Relaxed structures: AuPd on amorphous Al2O3

The learned potential PET-MAD made the oxide and the electrode by melting and quenching. DFT then relaxed the atoms toward forces of 0.1 eV/Å.

A periodic stack of oxide and electrode (Al58Au39O87Pd38), relaxed in r2SCAN:
222
Lattice="10.5 0 0 0 10.5 0 0 0 27.468" pbc="T T T"
O 7.971 8.785 0.042
Al 10.293 3.698 0.408
O 2.28 6.293 0.512
O 7.334 6.044 0.644
Al 0.636 6.707 0.678
O 4.665 2.065 1.141
O 1.589 3.58 1.064
O 4.505 4.965 1.147
O 9.475 2.262 1.202
O 6.922 3.551 1.307
O 10.228 5.296 1.33
O 2.828 9.909 1.327
Al 5.287 0.271 1.432
O 7.074 0.573 1.397
Al 10.328 0.71 1.569
Al 7.801 2.11 1.749
Al 7.66 9.367 1.733
Al 5.257 3.531 1.93
Al 3.185 5.876 1.925
O 0.628 8.017 1.919
O 5.874 8.995 1.907
O 1.246 1.392 2.265
Al 7.356 6.241 2.409
Al 2.185 8.68 2.408
O 9.336 9.962 2.38
O 3.462 7.513 2.639
O 8.157 7.812 2.62
Al 1.726 3.214 2.801
Al 2.774 0.691 2.861
O 4.55 0.387 3.112
Al 9.943 5.06 3.072
Al 5.106 7.99 3.148
O 8.218 4.93 3.234
Al 9.787 8.232 3.181
O 2.504 4.958 3.298
O 5.859 6.402 3.309
O 7.804 2.192 3.469
O 5.673 3.759 3.628
O 2.928 2.288 3.71
O 0.214 3.614 3.685
O 10.208 6.546 3.841
O 1.931 9.821 3.764
Al 7.465 3.758 4.355
Al 5.208 5.082 4.749
O 5.12 8.865 4.688
Al 5.167 0.136 4.758
O 10.056 0.969 4.857
Al 8.309 1.326 4.926
O 10.196 8.671 4.896
Al 2.663 5.424 5.132
Al 0.682 10.099 5.09
O 6.816 0.493 5.202
O 4.124 6.456 5.206
Al 10.465 2.713 5.25
Al 3.106 2.503 5.466
O 8.723 3.01 5.555
O 3.824 4.099 5.569
O 6.752 4.862 5.609
Al 10.393 6.956 5.569
O 3.948 0.923 5.864
O 1.385 6.192 5.936
O 1.486 2.792 6.018
Al 4.832 7.803 6.094
O 9.08 6.458 6.574
O 1.443 10.269 6.581
Al 7.444 5.977 6.807
O 6.305 7.275 6.797
O 3.802 8.752 7.075
Al 3.072 10.325 7.074
Pd 7.304 0.035 7.212
Pd 9.186 6.592 8.935
Au 2.097 3.104 9.039
Au 9.826 3.756 9
Au 7.082 4.578 9.024
Au 1.453 5.934 8.99
Pd 10.484 0.979 9.11
Pd 7.701 1.786 9.137
Au 4.891 2.497 9.143
Au 4.266 5.297 9.1
Pd 3.531 8.111 9.147
Au 0.743 8.753 9.095
Au 6.336 7.43 9.154
Au 8.496 9.409 9.192
Au 5.515 10.257 9.227
Pd 2.751 0.437 9.354
Au 0.487 2.522 11.349
Au 10.253 5.463 11.302
Pd 7.527 6.167 11.341
Pd 8.889 0.508 11.402
Pd 6.143 1.274 11.442
Au 8.2 3.303 11.394
Pd 5.47 4.082 11.398
Au 2.654 4.757 11.355
Pd 4.745 6.888 11.401
Au 1.96 7.582 11.358
Pd 9.598 8.211 11.361
Pd 6.783 8.976 11.398
Pd 3.337 2.007 11.458
Pd 3.946 9.687 11.464
Pd 1.13 10.27 11.452
Pd 7.269 0.023 13.614
Pd 9.35 2.046 13.637
Au 0.952 4.201 13.607
Pd 8.677 4.923 13.622
Au 0.272 7.067 13.642
Au 7.959 7.761 13.587
Au 5.137 8.508 13.64
Pd 10.01 9.8 13.646
Au 4.503 0.786 13.651
Au 1.653 1.386 13.657
Au 6.644 2.871 13.722
Au 3.806 3.584 13.68
Au 5.971 5.641 13.682
Au 3.105 6.411 13.656
Pd 2.314 9.144 13.687
Pd 7.703 1.449 15.829
Au 9.828 3.689 15.847
Pd 6.28 7.377 15.841
Au 0.008 0.884 15.905
Pd 4.968 2.367 15.906
Pd 2.174 3.015 15.927
Au 4.252 5.203 15.935
Au 9.108 6.494 15.868
Pd 3.563 8.016 15.937
Pd 0.76 8.611 15.939
Pd 8.428 9.27 15.859
Pd 5.574 10.116 15.92
Au 2.872 0.233 15.953
Au 1.424 5.794 15.962
Pd 7.072 4.394 16.223
Pd 8.649 2.525 17.971
Pd 7.477 6.655 18.02
Pd 6.146 1.352 18.126
Pd 4.788 6.771 18.113
Au 6.773 9.191 18.143
Pd 3.425 1.686 18.214
Au 5.036 3.909 18.23
Pd 2.417 4.548 18.219
Au 2.107 7.31 18.229
Au 9.232 10.464 18.231
Au 0.801 2.271 18.348
Au 9.89 7.817 18.294
Au 1.448 10.036 18.303
Au 10.137 5.017 18.421
Pd 4.095 9.466 18.353
Pd 7.454 4.402 19.056
O 2.795 4.195 20.303
O 4.09 8.947 20.493
Al 1.909 2.805 20.904
Al 9.211 4.615 20.924
O 7.518 5.266 20.997
O 7.198 10.417 20.974
O 9.78 8.525 21.111
Al 5.632 9.499 21.073
O 8.608 2.851 21.226
Al 2.838 5.692 21.162
O 6.647 7.97 21.223
O 0.4 3.756 21.327
O 2.021 7.285 21.334
Al 8.167 8.937 21.447
O 0.944 1.337 21.506
Al 6.238 6.271 21.582
Al 7.52 1.533 21.716
O 4.507 5.961 21.663
O 10.02 5.873 22.043
Al 0.336 7.463 21.964
Al 10.043 2.241 22.13
Al 3.333 8.495 22.056
O 3.075 2.172 22.399
O 6.074 2.024 22.453
O 4.934 9.887 22.642
O 8.961 0.898 22.701
Al 1.971 0.839 22.839
O 2.268 5.114 22.843
O 2.171 9.597 22.807
Al 0.544 4.742 23.048
Al 4.62 2.476 23.235
O 8.061 8.88 23.244
O 6.573 6.229 23.401
O 3.732 7.529 23.528
O 0.011 3.12 23.621
Al 3.781 5.69 23.586
O 4.877 4.178 23.712
O 0.49 7.739 23.803
Al 7.015 7.784 24.118
Al 8.74 10.345 24.083
Al 5.519 10.389 24.207
Al 6.473 4.681 24.318
O 1.182 0.573 24.436
O 7.845 3.571 24.377
Al 1.367 9.224 24.4
O 7.157 0.42 24.658
O 4.65 1.397 24.736
O 10.283 5.306 24.681
O 5.687 8.701 24.869
Al 9.651 3.635 25.118
Al 9.893 6.962 25.062
Al 7.577 2.014 25.245
O 9.847 9.471 25.151
O 3.622 5.987 25.349
Al 4.125 7.761 25.34
O 9.283 1.65 25.433
O 8.059 7.179 25.43
O 2.716 8.997 25.73
Al 0.464 1.2 25.967
O 6.16 5.022 26.037
O 0.643 3.075 26.307
O 6.561 2.507 26.528
O 3.839 3.5 26.502
Al 4.878 1.958 26.604
O 2.221 1.215 26.749
O 10.399 7.484 26.738
O 8.938 4.114 26.758
Al 4.482 5.349 26.755
O 5.142 7.227 26.848
Al 9.581 9.096 26.842
Al 6.942 7.344 26.958
O 4.763 0.155 27.109
Al 2.292 2.954 27.055
Al 3.058 10.196 27.053
Al 7.271 4.348 27.244
O 10.475 0.031 27.39

A periodic stack of oxide and electrode (Al58Au39O87Pd38), relaxed in r2SCAN:
222
Lattice="10.5 0 0 0 10.5 0 0 0 28.2304" pbc="T T T"
Al 0.257 0.57 0.061
O 5.964 3.629 0.158
O 3.289 4.393 0.327
O 8.715 4.806 0.291
Al 2.556 6.102 0.299
O 3.851 1.481 0.447
O 6.014 6.112 0.412
Al 5.61 1.932 0.471
Al 3.393 10.223 0.745
Al 2.666 2.779 0.767
O 1.608 10.042 0.856
Al 7.06 4.809 1.007
O 0.875 6.126 0.955
Al 0.926 8.198 1.028
Al 5.477 7.759 1.148
O 9.641 8.491 1.263
Al 9.895 5.424 1.485
O 3.798 6.895 1.483
O 10.063 1.241 1.672
O 4.77 9.588 1.691
O 6.024 1.573 2.129
O 8.755 6.403 2.404
O 7.867 9.92 2.445
O 2.165 2.603 2.471
Al 0.377 2.493 2.635
O 10.482 4.211 2.6
O 6.472 7.75 2.587
O 1.697 7.963 2.638
O 7.164 4.316 2.677
Al 6.118 10.334 2.679
Al 8.335 8.176 2.763
Al 3.066 6.795 3.119
Al 9.084 0.589 3.183
Al 6.463 2.857 3.468
O 2.456 5.192 3.584
Al 7.853 5.675 3.815
O 7.746 1.627 3.929
O 4.688 3.128 3.952
Al 2.859 3.389 4.029
Al 0.824 8.489 4.044
O 10.303 1.674 4.068
O 9.92 9.562 4.098
Al 0.576 5.091 4.205
O 5.773 9.701 4.273
O 4.047 7.549 4.427
Al 5.954 7.793 4.378
O 8.026 7.577 4.477
O 6.185 5.962 4.59
O 9.26 5.027 4.715
O 0.662 6.866 4.779
O 1.233 3.603 5.016
O 2.004 9.4 4.954
O 6.829 3.449 5.312
O 3.151 1.901 5.415
Al 0.192 2.295 5.668
Al 4.818 2.579 5.724
Al 7.719 1.858 5.756
Al 3.22 8.339 5.798
Al 2.482 0.36 5.893
Al 6.158 4.96 6.032
Al 5.723 10.032 6.021
Al 9.846 9.976 5.981
O 8.369 0.274 6.172
O 5.953 1.28 6.195
O 0.74 0.689 6.342
Al 7.969 7.564 6.284
O 6.369 8.357 6.276
O 9.187 2.893 6.413
O 3.945 9.864 6.4
Al 9.09 4.691 6.462
O 4.729 4.113 6.591
Al 0.527 7.002 6.634
O 9.659 8.269 6.619
O 7.646 5.78 6.756
O 2.153 7.552 6.902
O 10.439 5.49 7.151
Au 3.898 6.944 8.25
Pd 3.438 4.299 8.261
Au 9.324 1.789 9.834
Au 1.702 2.635 9.802
Au 3.675 0.388 9.902
Au 6.516 1.01 9.887
Au 7.29 3.805 9.921
Au 9.969 4.682 9.914
Au 5.627 8.726 9.929
Au 8.52 9.482 9.915
Au 7.933 6.701 10.008
Au 0.125 7.564 10.005
Pd 0.83 10.321 9.966
Pd 4.58 3.009 10.149
Pd 2.125 5.496 10.115
Au 5.259 5.768 10.11
Pd 2.758 8.314 10.172
Pd 9.636 0.18 12.165
Au 2.083 1.055 12.163
Pd 7.785 2.317 12.2
Au 0.017 3.029 12.157
Pd 6.919 9.976 12.238
Pd 4.986 1.405 12.28
Au 2.831 3.837 12.268
Pd 0.499 5.909 12.292
Au 3.522 6.568 12.268
Pd 6.323 7.266 12.253
Pd 4.118 9.274 12.339
Au 5.617 4.294 12.408
Pd 8.303 5.091 12.359
Pd 9.079 7.889 12.352
Au 1.294 8.811 12.377
Pd 10.215 0.609 14.641
Au 7.259 1.315 14.565
Pd 4.539 2.332 14.63
Au 1.754 2.793 14.592
Au 9.442 3.492 14.592
Pd 3.924 4.999 14.629
Pd 3.126 7.724 14.629
Au 8.073 9.022 14.562
Pd 5.348 9.711 14.592
Au 2.521 10.402 14.567
Pd 6.792 4.135 14.749
Pd 8.825 6.235 14.719
Pd 6.069 6.877 14.743
Pd 0.277 8.255 14.733
Au 1.165 5.58 14.814
Au 4.089 0.587 16.751
Au 4.713 8.171 16.838
Pd 1.89 8.895 16.837
Pd 9.687 9.493 16.843
Au 1.235 1.27 16.857
Au 8.962 1.877 16.863
Pd 6.166 2.546 16.924
Pd 3.258 3.397 16.88
Au 5.474 5.256 16.939
Pd 7.697 7.413 16.897
Au 6.941 10.219 16.853
Pd 0.517 4.028 16.972
Pd 2.682 6.198 16.996
Au 8.256 4.614 17.107
Pd 10.449 6.762 17.065
Au 2.4 0.051 19.043
Pd 10.086 0.577 19.043
Au 6.009 6.988 19.049
Au 5.276 9.857 19.091
Au 7.373 1.382 19.232
Au 4.532 2.126 19.16
Pd 1.802 2.845 19.156
Au 3.814 4.911 19.203
Pd 3.084 7.762 19.153
Pd 0.363 8.331 19.214
Au 8.156 9.032 19.176
Pd 9.462 3.406 19.258
Pd 1.098 5.608 19.317
Au 8.866 6.202 19.371
Pd 6.582 4.167 19.493
O 0.3 2.7 20.878
O 3.215 8.755 21.17
Al 9.945 1.272 21.545
O 1.383 5.251 21.546
O 6.23 7.248 21.48
O 5.746 3.688 21.744
O 0.307 10.156 21.739
Al 5.772 5.421 21.843
Al 4.596 7.936 21.844
Al 0.172 6.545 21.888
Al 1.814 9.329 22.021
O 4.131 6.135 22.106
O 9.234 7.608 22.135
O 8.584 0.418 22.28
Al 0.314 3.738 22.369
Al 2.86 4.95 22.632
Al 7.546 7.322 22.652
O 1.303 7.729 22.681
Al 9.306 9.378 22.748
O 6.359 1.097 22.962
O 9.609 2.499 23.017
O 1.925 3.412 23.048
O 4.99 9.161 23.065
Al 5.466 2.608 23.197
O 10.152 5.278 23.238
O 6.865 5.819 23.349
Al 8.014 1.736 23.518
O 7.67 8.8 23.544
O 2.231 10.191 23.575
O 4.205 3.93 23.761
Al 6.526 10.084 23.903
O 4.089 1.396 24.067
O 6.958 3.144 24.187
Al 3.938 10.039 24.195
Al 2.855 2.598 24.294
O 2.643 5.818 24.264
Al 1.882 7.367 24.275
O 10.184 9.562 24.307
Al 0.996 0.14 24.814
Al 6.916 4.77 24.772
O 7.855 0.615 24.984
Al 10.081 5.586 24.955
O 1.343 1.815 25.093
O 3.025 8.433 25.096
O 0.414 7.131 25.245
Al 3.823 4.939 25.253
O 5.425 9.871 25.348
O 8.427 5.217 25.601
O 2.889 3.568 25.907
O 5.505 4.924 25.921
Al 10.178 8.675 25.86
O 0.221 4.437 26.231
Al 1.275 3.022 26.372
O 0.734 10.043 26.503
Al 8.027 1.091 26.651
O 8.83 2.559 26.839
Al 3.196 8.024 26.755
O 8.945 8.028 26.806
Al 9.066 4.202 26.91
O 3.678 6.256 26.948
Al 5.702 9.815 27.052
O 6.378 0.916 27.471
O 4.043 9.357 27.524
Al 4.946 5.022 27.683
O 9.016 0.081 27.761
O 1.912 7.739 27.855
O 1.243 2.236 27.979
O 6.634 8.746 28.154
Al 8.464 8.933 28.166

A periodic stack of oxide and electrode (Al58Au39O87Pd38), relaxed in r2SCAN:
222
Lattice="10.5 0 0 0 10.5 0 0 0 27.8238" pbc="T T T"
O 4.684 2.51 0.103
O 5.988 10.413 0.182
O 6.859 4.213 0.367
Al 5.846 8.725 0.359
O 0.505 1.674 0.543
O 4.1 5.479 0.45
Al 0.756 3.444 0.613
Al 5.192 4.115 0.711
O 7.552 8.169 0.718
Al 5.738 1.331 1.052
Al 2.475 5.344 1.102
O 0.49 9.631 1.121
Al 8.022 3.537 1.422
O 4.534 8.324 1.393
O 9.784 4.012 1.454
O 7.457 1.819 1.669
O 2.256 3.656 1.653
Al 0.326 7.934 1.799
O 1.603 6.616 1.916
Al 0.821 0.623 1.993
O 9.289 7.005 2.391
O 4.766 1.398 2.542
O 4.962 3.999 2.504
Al 7.688 7.766 2.502
O 2.35 1.008 2.734
Al 3.381 2.739 2.74
Al 9.534 5.277 2.815
O 6.21 6.77 2.808
Al 8.133 0.693 2.885
O 7.889 4.556 2.898
Al 4.636 7.672 2.971
O 9.919 0.791 3.055
O 7.591 9.479 3.12
Al 6.212 5.032 3.315
Al 3.811 0.232 3.46
O 3.586 6.416 3.65
O 0.848 8.217 3.677
Al 1.74 6.609 3.759
O 0.325 5.402 3.993
O 4.385 9.148 3.984
O 2.778 3.256 4.363
O 7.936 1.275 4.518
Al 9.897 0.859 4.891
O 7.717 7.506 4.887
O 6.328 4.987 5.027
Al 7.653 9.221 4.962
O 3.828 0.959 5.053
O 10.376 2.477 5.329
Al 0.282 8.824 5.301
O 9.258 9.752 5.348
O 1.046 10.473 5.436
Al 3.741 6.136 5.538
O 2.007 6.319 5.521
Al 1.458 3.201 5.621
Al 3.942 2.691 5.703
O 8.987 5.11 5.921
Al 0.235 5.841 5.869
Al 7.504 6.086 5.864
O 4.856 7.383 5.946
Al 4.747 9.106 5.855
O 6.363 10.074 5.874
Al 6.966 1.375 6.003
O 5.666 2.57 6.135
O 4.06 4.515 6.239
Al 2.532 0.452 6.258
O 10.455 7.503 6.384
Al 9.444 3.493 6.599
O 2.487 2.201 6.704
O 0.659 4.316 6.711
Al 5.77 4.327 6.669
O 8.237 2.212 6.915
O 3.425 9.624 6.87
O 6.731 5.61 7.371
Pd 1.012 7.446 8.375
Pd 8.022 1.505 9.052
Au 10.14 9.649 9.106
Pd 2.398 10.33 9.107
Pd 2.993 2.625 9.187
Au 8.639 4.212 9.223
Au 7.356 9.167 9.187
Au 5.183 0.733 9.312
Au 0.298 1.84 9.267
Au 5.612 3.496 9.326
Au 0.876 4.717 9.331
Au 4.618 8.502 9.328
Au 3.523 5.777 9.363
Pd 6.278 6.214 9.414
Pd 9.041 6.928 9.381
Pd 2.08 7.986 10.613
Au 8.877 0.096 11.42
Pd 1.071 0.094 11.458
Au 6.776 2.024 11.498
Pd 9.428 2.8 11.475
Pd 4.063 2.102 11.569
Pd 1.557 2.759 11.578
Pd 9.898 5.458 11.58
Au 7.261 7.403 11.645
Au 10.071 8.116 11.617
Pd 6.246 9.89 11.609
Pd 3.63 10 11.587
Pd 4.624 4.688 11.707
Au 7.295 4.698 11.653
Au 2.058 5.463 11.748
Pd 4.477 7.349 11.772
Pd 2.207 1.104 13.712
Au 4.939 0.507 13.8
Pd 9.824 1.74 13.801
Pd 2.908 8.786 13.845
Au 0.144 9.611 13.888
Pd 7.724 10.402 13.897
Pd 6.981 2.706 14.039
Pd 4.191 3.267 13.997
Pd 1.405 3.941 13.963
Au 9.172 4.513 13.984
Au 3.578 6.034 14.039
Au 0.737 6.725 13.962
Au 8.531 7.663 14.035
Pd 5.706 8.251 13.972
Au 6.287 5.426 14.071
Au 0.874 2.174 15.991
Pd 9.339 0.217 16.148
Au 6.406 0.962 16.115
Pd 3.609 1.539 16.059
Pd 1.709 9.984 16.106
Au 8.07 5.979 16.231
Pd 4.453 9.312 16.179
Au 8.597 3.072 16.288
Pd 5.703 3.716 16.316
Au 2.923 4.304 16.284
Pd 5.236 6.591 16.324
Au 2.447 7.255 16.252
Au 7.204 8.79 16.271
Au 10.134 8.033 16.411
Au 0.232 5.088 16.482
Pd 3.349 10.384 18.34
Pd 6.984 4.921 18.439
Au 6.898 2.27 18.504
Au 4.238 2.429 18.546
Pd 5.984 10.205 18.544
Au 9.447 1.55 18.566
Au 1.582 2.138 18.601
Au 4.37 5.146 18.551
Pd 3.853 7.787 18.578
Au 8.658 9.428 18.639
Pd 0.783 10.016 18.605
Au 1.148 7.416 18.719
Au 6.522 7.521 18.692
Pd 9.565 4.214 18.822
Pd 1.735 4.831 18.776
Pd 9.083 6.771 19.143
Al 7.194 4.335 20.727
O 5.632 10.49 20.704
O 3.995 7.734 20.821
O 2.225 4.981 20.948
O 8.813 3.79 20.992
Al 4.376 9.399 21.266
O 6.081 2.982 21.391
O 2.723 10.121 21.379
O 0.614 2.432 21.455
Al 3.072 6.406 21.546
O 1.321 7.298 21.547
O 0.205 10.34 21.472
Al 6.51 1.206 21.59
O 3.07 2.445 21.712
Al 8.649 6.876 21.701
Al 1.343 9.019 21.665
Al 1.767 1.076 21.832
O 8.291 1.102 21.754
Al 9.429 2.502 21.932
Al 1.753 3.673 21.913
O 7.249 5.741 21.917
O 8.373 8.559 21.857
Al 4.486 3.39 22.097
O 4.607 5.177 22.137
Al 9.099 10.054 22.215
O 4.752 9.188 22.985
O 9.709 6.477 23.147
Al 6.056 5.412 23.2
O 5.938 1.056 23.252
O 2.859 6.796 23.36
Al 1.007 7.103 23.407
O 1.062 8.876 23.463
O 1.503 1.035 23.625
O 9.703 2.808 23.67
O 1.711 3.913 23.707
O 4.461 3.286 23.891
Al 4.15 7.814 23.912
O 9.283 10.25 24.006
O 6.848 3.985 24.066
O 5.768 6.921 24.136
Al 5.181 10.284 24.38
Al 5.911 2.364 24.489
Al 0.542 10.257 24.478
Al 0.906 2.442 24.587
Al 8.415 3.368 24.753
Al 3.153 4.056 24.807
Al 9.419 6.184 24.898
O 6.734 9.578 25.089
O 0.62 6.626 25.173
O 3.928 9.008 25.236
O 7.565 1.877 25.311
Al 8.184 0.184 25.356
Al 6.653 7.831 25.374
O 4.848 1.212 25.451
O 9.132 4.66 25.608
O 3.836 5.429 25.583
O 0.083 1.322 25.722
O 8.328 7.395 25.762
O 2.47 2.775 25.87
O 1.03 9.514 26.049
Al 2.708 9.234 26.515
Al 3.645 1.647 26.661
Al 4.135 6.54 26.847
O 5.599 7.56 26.792
O 9.014 10.002 26.845
Al 1.046 6.631 26.854
O 2.617 7.49 27.058
Al 0.231 0.239 27.163
O 2.919 0.239 27.338
Al 8.839 8.267 27.299
O 1.297 5 27.595
O 10.305 7.441 27.821

A periodic stack of oxide and electrode (Al58Au39O87Pd38), relaxed in r2SCAN:
222
Lattice="10.5 0 0 0 10.5 0 0 0 28.4549" pbc="T T T"
O 7.865 9.519 0.053
Al 3.629 1.221 0.225
O 4.501 2.777 0.232
Al 9.225 5.201 0.445
O 5.617 7.475 0.441
O 4.952 10.389 0.514
Al 2.05 5.373 0.63
O 8.647 3.498 0.692
Al 4.338 8.74 0.665
Al 6.13 3.171 0.806
Al 9.678 9.515 0.784
Al 6.662 10.442 0.942
O 9.765 0.754 0.982
O 7.031 1.654 0.959
O 0.365 4.958 1.027
O 8.129 6.31 1.046
O 1.081 9.474 0.972
O 2.174 7.037 1.202
Al 1.139 0.752 1.487
Al 8.799 2.022 1.741
Al 6.569 6.429 1.67
O 5.729 4.726 1.753
O 2.961 1.243 2.031
O 2.528 4.462 2.156
O 9.275 8.821 2.333
O 3.853 8.817 2.365
O 0.301 2.378 2.469
Al 0.786 4.085 2.586
O 6.6 9.696 2.584
Al 4.202 4.65 2.778
Al 2.837 7.435 2.813
O 8.039 1.938 3.293
O 4.162 6.325 3.305
O 6.826 7.187 3.291
O 0.843 10.479 3.282
Al 7.896 8.758 3.522
Al 0.158 8.867 3.474
Al 5.025 9.543 3.52
Al 3.595 1.851 3.569
O 4.989 0.771 3.901
O 4.457 3.383 3.941
O 1.492 7.717 3.933
Al 0.599 1.518 4.039
O 10.486 4.524 4.017
Al 6.778 1.236 4.248
O 2.12 2.315 4.536
Al 5.508 6.858 4.491
O 9.352 8.428 4.625
O 4.974 8.453 4.845
O 7.572 10.254 4.919
O 10.171 1.099 5.423
O 5.717 5.378 5.429
O 2.278 5.417 5.472
O 6.458 2.349 5.583
Al 1.498 6.94 5.648
Al 10.062 4.716 5.67
Al 2.25 3.712 5.791
Al 5.189 3.662 5.859
Al 8.824 0.124 6.098
O 10.33 6.417 6.128
O 7.511 7.126 6.223
Al 9.141 7.723 6.224
O 8.444 4.367 6.255
O 3.677 3.256 6.639
O 0.601 3.472 6.561
Al 7.027 5.495 6.733
O 1.684 8.3 6.749
Al 7.561 2.91 6.866
Al 0.031 1.861 7.04
O 9.536 9.276 7.034
O 8.707 1.615 7.247
O 6.277 3.992 7.419
O 1.04 0.606 7.678
Pd 6.178 8.021 7.818
Al 0.729 9.356 7.854
Pd 3.438 8.239 8.043
Au 5.83 0.23 8.321
Pd 3.113 0.564 8.529
Au 3.049 3.432 8.949
Au 8.045 6.289 9.124
Pd 0.048 5.11 9.227
Au 5.203 6.046 9.381
Pd 2.485 6.235 9.602
Pd 7.828 9.102 9.643
Pd 10.335 7.775 9.652
Pd 4.946 8.839 10.043
Pd 7.519 1.364 10.189
Pd 2.11 9.108 10.195
Pd 10.041 10.488 10.219
Pd 4.721 1.289 10.569
Au 9.801 2.841 10.631
Au 1.845 1.455 10.737
Pd 7.262 4.131 10.678
Au 4.535 4.067 11.113
Pd 1.698 4.201 11.25
Pd 6.833 7.141 11.441
Pd 9.376 5.745 11.491
Pd 4.061 6.964 11.763
Au 1.287 7.108 11.965
Pd 9.137 8.547 12.008
Au 6.552 9.953 11.973
Au 3.72 9.842 12.309
Au 8.878 0.884 12.636
Pd 6.282 2.272 12.577
Pd 0.927 10.024 12.551
Au 3.475 2.198 12.902
Pd 6.058 5.12 13.086
Pd 0.683 2.268 13.159
Au 8.535 3.71 13.183
Pd 3.229 4.998 13.41
Au 0.469 5.009 13.602
Pd 8.236 6.625 13.762
Pd 5.698 7.98 13.757
Au 2.924 7.909 14.167
Au 5.417 0.312 14.399
Au 0.062 8.145 14.35
Pd 7.984 9.366 14.357
Au 2.431 0.238 14.734
Pd 5.112 3.225 14.896
Pd 10.229 0.367 15.142
Au 7.674 1.757 15.164
Pd 2.267 3.019 15.24
Au 4.894 5.993 15.45
Au 10.078 3.167 15.649
Au 7.457 4.671 15.674
Pd 1.995 5.788 15.68
Au 9.815 6.113 16.01
Pd 7.308 7.407 16.253
Au 4.791 8.842 16.277
Au 4.11 1.305 16.615
Au 1.57 8.665 16.569
Au 8.07 10.052 16.891
Pd 3.691 4.145 17.147
Au 6.292 2.971 17.476
Pd 3.342 6.862 17.578
Au 1.307 2.686 17.947
Au 0.273 0.105 18.018
Au 8.964 2.521 18.151
Au 0.917 5.421 18.256
Pd 8.552 5.363 18.251
Au 5.825 5.638 18.311
Pd 9.693 7.946 18.264
Au 2.938 10.214 18.553
Au 5.7 10.387 18.615
Au 7.12 7.953 18.97
Au 3.982 2.311 19.151
Pd 1.685 7.881 19.347
Au 8.439 10.407 19.467
Pd 3.381 5.191 19.613
Au 4.47 7.985 19.648
Pd 6.767 2.067 19.883
O 8.812 5.482 20.405
Al 9.708 6.94 20.873
Al 9.8 4.264 21.167
O 0.416 8.178 21.162
O 3.412 3.695 21.324
O 0.242 2.741 21.352
O 8.879 0.337 21.696
O 0.419 5.518 21.703
Al 2.028 2.644 21.863
O 2.25 0.947 22.013
O 6.237 5.524 21.968
O 8.365 7.752 22.103
O 8.478 3.436 22.192
Al 4.63 4.69 22.156
Al 9.439 1.868 22.253
Al 1.119 8.398 22.712
Al 8.769 9.417 22.699
O 3.555 5.991 22.814
Al 6.971 6.896 22.834
Al 1.78 5.445 22.862
O 2.788 8.935 22.866
Al 7.171 4.325 22.957
Al 3.193 0.237 23.265
O 5.617 3.543 23.319
O 1.785 3.709 23.314
O 5.658 7.872 23.524
Al 3.815 7.63 23.623
O 10.354 9.313 23.566
O 1.269 6.913 23.728
O 7.565 9.853 23.942
O 9.515 1.751 24.027
O 3.545 1.856 24.041
O 7.685 5.688 24.071
O 4.369 10.006 24.42
Al 5.151 2.349 24.636
Al 5.995 9.359 24.576
Al 2.646 3.34 24.89
O 10.133 4.785 25.021
Al 8.221 0.915 25.126
O 6.546 1.44 25.083
Al 10.185 2.991 25.203
O 2.342 5.123 25.29
O 3.42 7.698 25.347
Al 10.42 9.129 25.327
Al 0.83 6.168 25.378
O 9.924 7.368 25.462
Al 8.703 6.013 25.6
O 1.304 2.404 25.718
O 4.253 3.364 25.794
O 1.386 9.89 25.925
O 9.002 9.982 26.009
Al 3.759 9.373 26.174
O 8.867 2.357 26.275
O 5.597 8.885 26.298
Al 3.197 6.231 26.453
O 7.608 7.252 26.51
O 4.997 5.914 26.616
Al 1.831 0.95 26.66
O 3.56 0.578 26.838
O 1.499 6.734 27.042
O 8.885 5.037 27.145
Al 5.942 7.296 27.073
Al 8.517 8.643 27.125
Al 4.685 4.14 27.305
Al 8.146 3.445 27.403
O 6.458 3.799 27.61
O 3.213 8.578 27.788
O 3.188 4.968 27.874
O 10.072 8.345 27.92
Al 1.445 8.145 28.256
O 1.782 1.391 28.357
